Relaxed structures: R-3m GaGeTe(0001) on Cmc21 Cs2Se3(110)

4 cells of GaGeTe(0001) on 1 of Cs2Se3(110), with [10-10] along [1-10]; the film is strained by +0.8% and −0.5% in the plane and +0.1% along its normal. The learned potential PET-MAD placed the film on the substrate, for up to three pairs of terminations. DFT then relaxed up to 6 Å on each side of the interface, with the rest of the substrate held and the rest of the film rigid, and the same atoms of each slab alone.

The interface (16 Cs, 16 Ga, 16 Ge, 24 Se and 16 Te atoms), relaxed in r2SCAN+rVV10:
88
Lattice="6.986 0 0 0 8.1684 0 0 0 61.44" pbc="T T F"
Se 1.18 1.187 6.735
Cs 4.712 0.166 6.799
Se 6.866 2.558 8.161
Cs 1.022 6.276 8.821
Se 4.54 5.402 9.045
Se 6.275 1.204 10.022
Cs 2.842 2.294 10.061
Se 3.899 6.759 10.903
Se 2.385 5.374 12.132
Cs 5.897 4.11 12.281
Cs 0.321 0.026 13.258
Se 3.833 1.29 13.407
Se 2.332 2.663 14.651
Cs 3.43 6.387 15.411
Se 6.979 5.374 15.586
Se 1.695 1.29 16.493
Cs 5.244 2.303 16.668
Se 6.343 6.747 17.428
Se 4.842 5.374 18.672
Cs 1.368 4.11 18.821
Cs 2.778 0.026 19.798
Se 6.289 1.29 19.947
Se 4.789 2.663 21.19
Cs 5.887 6.387 21.951
Se 2.45 5.374 22.126
Se 4.152 1.29 23.032
Cs 0.715 2.303 23.207
Se 1.813 6.747 23.968
Se 0.313 5.374 25.212
Cs 3.824 4.11 25.361
Cs 5.234 0.026 26.337
Se 1.76 1.29 26.486
Se 0.253 2.673 27.723
Cs 1.273 6.398 28.525
Se 4.79 5.283 28.563
Se 6.527 1.282 29.532
Cs 3.051 2.164 29.927
Se 4.277 6.716 30.379
Cs 6.392 4.237 31.582
Se 2.907 5.429 31.833
Te 1.672 0.252 34.711
Te 5.157 2.277 34.802
Te 1.672 4.319 34.803
Te 5.181 6.386 34.753
Ga 6.347 0.228 36.031
Ga 2.799 2.257 36.038
Ga 6.308 4.345 36.045
Ga 2.833 6.397 35.996
Ge 2.824 6.378 38.438
Ge 6.321 0.251 38.458
Ge 2.825 2.288 38.463
Ge 6.313 4.333 38.467
Ge 3.974 0.249 39.253
Ge 0.481 2.292 39.253
Ge 3.974 4.334 39.253
Ge 0.481 6.376 39.253
Ga 3.971 0.252 41.679
Ga 0.478 2.294 41.679
Ga 3.971 4.336 41.679
Ga 0.478 6.378 41.679
Te 1.635 0.254 42.936
Te 5.128 2.296 42.936
Te 1.635 4.338 42.936
Te 5.128 6.38 42.936
Te 3.989 0.248 46.518
Te 0.496 2.29 46.518
Te 3.989 4.332 46.518
Te 0.496 6.374 46.518
Ga 1.652 0.248 47.775
Ga 5.145 2.29 47.775
Ga 1.652 4.332 47.775
Ga 5.145 6.374 47.775
Ge 1.652 0.248 50.201
Ge 5.145 2.291 50.201
Ge 1.652 4.333 50.201
Ge 5.145 6.375 50.201
Ge 6.301 0.25 51.01
Ge 2.808 2.292 51.01
Ge 6.301 4.334 51.01
Ge 2.808 6.376 51.01
Ga 6.288 0.25 53.434
Ga 2.795 2.292 53.434
Ga 6.288 4.335 53.434
Ga 2.795 6.377 53.434
Te 3.949 0.252 54.686
Te 0.456 2.294 54.686
Te 3.949 4.336 54.686
Te 0.456 6.378 54.686

The strained slab of R-3m GaGeTe(0001) alone (16 Ga, 16 Ge and 16 Te atoms), relaxed in r2SCAN+rVV10:
48
Lattice="6.986 0 0 0 8.1684 0 0 0 33.6" pbc="T T F"
Te 1.672 0.249 6.845
Te 5.165 2.291 6.845
Te 1.672 4.333 6.845
Te 5.165 6.375 6.845
Ga 6.317 0.249 8.102
Ga 2.824 2.291 8.102
Ga 6.317 4.333 8.102
Ga 2.824 6.375 8.102
Ge 6.317 0.248 10.53
Ge 2.824 2.29 10.53
Ge 6.317 4.332 10.53
Ge 2.824 6.375 10.53
Ge 3.974 0.248 11.326
Ge 0.481 2.29 11.326
Ge 3.974 4.332 11.326
Ge 0.481 6.375 11.326
Ga 3.971 0.251 13.753
Ga 0.478 2.293 13.753
Ga 3.971 4.335 13.753
Ga 0.478 6.377 13.753
Te 1.635 0.253 15.01
Te 5.128 2.295 15.01
Te 1.635 4.337 15.01
Te 5.128 6.379 15.01
Te 3.989 0.246 18.592
Te 0.496 2.288 18.592
Te 3.989 4.331 18.592
Te 0.496 6.373 18.592
Ga 1.652 0.247 19.849
Ga 5.145 2.289 19.849
Ga 1.652 4.331 19.849
Ga 5.145 6.373 19.849
Ge 1.652 0.247 22.275
Ge 5.145 2.289 22.275
Ge 1.652 4.331 22.275
Ge 5.145 6.374 22.275
Ge 6.301 0.248 23.084
Ge 2.808 2.291 23.084
Ge 6.301 4.333 23.084
Ge 2.808 6.375 23.084
Ga 6.288 0.249 25.507
Ga 2.795 2.291 25.507
Ga 6.288 4.333 25.507
Ga 2.795 6.375 25.507
Te 3.949 0.251 26.76
Te 0.456 2.293 26.76
Te 3.949 4.335 26.76
Te 0.456 6.377 26.76
